Relaxed surfaces of RuIrMnSi (F-43m)

Miller indices refer to the conventional cell with roughly a = 5.9 Å. A slab's termination, or an adsorbate's site, needn't be the most stable one. Unless it was free, the lattice is the bulk crystal's, which may come from another functional.

A (110) slab with C added as an adsorbate (1 C, 16 Ir, 16 Mn, 16 Ru and 16 Si atoms, net moment 0.8 μB), relaxed in RPBE with the first 32 atoms held:
65
Lattice="7.3368 0 0 -2.4456 13.8816 0 0 0 20.7739" pbc="T T F"
Mn 7.334 0.006 5.699
Mn 4.883 3.459 5.71
Mn 2.443 6.947 5.699
Mn -0.008 10.4 5.71
Si 2.422 1.719 5.978
Si -0.025 5.185 5.98
Si 4.868 8.66 5.978
Si 2.42 12.126 5.98
Ru 4.854 0.849 6.094
Ir 0.027 2.62 6.113
Ru 2.431 4.331 6.099
Ir 4.896 6.067 6.116
Ru -0.037 7.79 6.094
Ir 2.472 9.561 6.113
Ru 4.876 11.271 6.099
Ir 0.005 13.007 6.116
Mn 3.684 0.014 8.085
Ru 1.231 0.874 8.129
Si 6.115 1.736 8.058
Ir 3.679 2.608 8.109
Mn 1.247 3.484 8.086
Ru 6.13 4.353 8.141
Si 3.67 5.205 8.067
Ir 1.225 6.076 8.113
Mn -1.207 6.954 8.085
Ru 3.676 7.815 8.129
Si 1.224 8.677 8.058
Ir -1.212 9.548 8.109
Mn 3.692 10.425 8.086
Ru 1.239 11.294 8.141
Si -1.221 12.146 8.067
Ir 3.671 13.017 8.113
Si 2.452 1.741 10.149
Ru 0.012 7.823 10.138
Ru 4.902 11.287 10.135
Mn 7.323 -0.001 10.173
Ru 4.877 0.897 10.175
Ir 0.035 2.59 10.195
Mn 4.933 3.488 10.186
Ru 2.487 4.338 10.152
Si 0.008 5.198 10.209
Ir 4.902 6.082 10.163
Mn 2.46 6.952 10.189
Si 4.89 8.677 10.217
Ir 2.453 9.546 10.161
Mn 0.023 10.433 10.188
Si 2.438 12.152 10.211
Ir -0.016 13.036 10.185
Ir 3.663 2.614 12.247
Ru 6.102 4.312 12.189
Ir 1.212 6.052 12.159
Ru 3.621 7.793 12.181
Ir -1.192 9.553 12.161
Ru 1.204 11.287 12.18
Ir 3.663 13.009 12.171
Ru 1.245 0.873 12.271
Si 6.106 1.717 12.254
Si 3.648 5.221 12.271
Si 1.198 8.659 12.29
Si -1.25 12.108 12.276
Mn 6.104 6.943 12.576
Mn 3.664 10.404 12.57
Mn 1.196 3.503 12.703
Mn 1.252 13.854 12.715
C 2.421 1.721 13.436

A (110) slab (16 Ir, 16 Mn, 16 Ru and 16 Si atoms), relaxed in RPBE with the first 32 atoms held:
64
Lattice="7.3368 0 0 -2.4456 13.8816 0 0 0 20.7739" pbc="T T F"
Mn 7.334 0.006 5.699
Mn 4.883 3.459 5.71
Mn 2.443 6.947 5.699
Mn -0.008 10.4 5.71
Si 2.422 1.719 5.978
Si -0.025 5.185 5.98
Si 4.868 8.66 5.978
Si 2.42 12.126 5.98
Ru 4.854 0.849 6.094
Ir 0.027 2.62 6.113
Ru 2.431 4.331 6.099
Ir 4.896 6.067 6.116
Ru -0.037 7.79 6.094
Ir 2.472 9.561 6.113
Ru 4.876 11.271 6.099
Ir 0.005 13.007 6.116
Mn 3.684 0.014 8.085
Ru 1.231 0.874 8.129
Si 6.115 1.736 8.058
Ir 3.679 2.608 8.109
Mn 1.247 3.484 8.086
Ru 6.13 4.353 8.141
Si 3.67 5.205 8.067
Ir 1.225 6.076 8.113
Mn -1.207 6.954 8.085
Ru 3.676 7.815 8.129
Si 1.224 8.677 8.058
Ir -1.212 9.548 8.109
Mn 3.692 10.425 8.086
Ru 1.239 11.294 8.141
Si -1.221 12.146 8.067
Ir 3.671 13.017 8.113
Ru 4.901 0.874 10.146
Ru 2.464 4.355 10.133
Ru 0.01 7.815 10.145
Ru 4.908 11.296 10.131
Mn 0.016 0.015 10.19
Si 2.445 1.736 10.215
Ir 0.011 2.61 10.168
Mn 4.915 3.482 10.19
Si 0.002 5.205 10.208
Ir 4.896 6.076 10.16
Mn 2.463 6.955 10.189
Si 4.891 8.676 10.211
Ir 2.457 9.55 10.165
Mn 0.022 10.424 10.189
Si 2.445 12.145 10.208
Ir 0.003 13.018 10.162
Ru 1.185 0.848 12.183
Ir 3.691 2.615 12.163
Ru 6.094 4.33 12.178
Ir 1.228 6.068 12.159
Ru 3.635 7.791 12.179
Ir -1.205 9.557 12.159
Ru 1.203 11.266 12.178
Ir 3.673 13.005 12.159
Si 6.089 1.718 12.304
Si 3.642 5.185 12.298
Si 1.198 8.66 12.297
Si -1.251 12.123 12.298
Mn 3.665 0.003 12.573
Mn 1.215 3.461 12.566
Mn -1.224 6.946 12.571
Mn 3.657 10.4 12.561
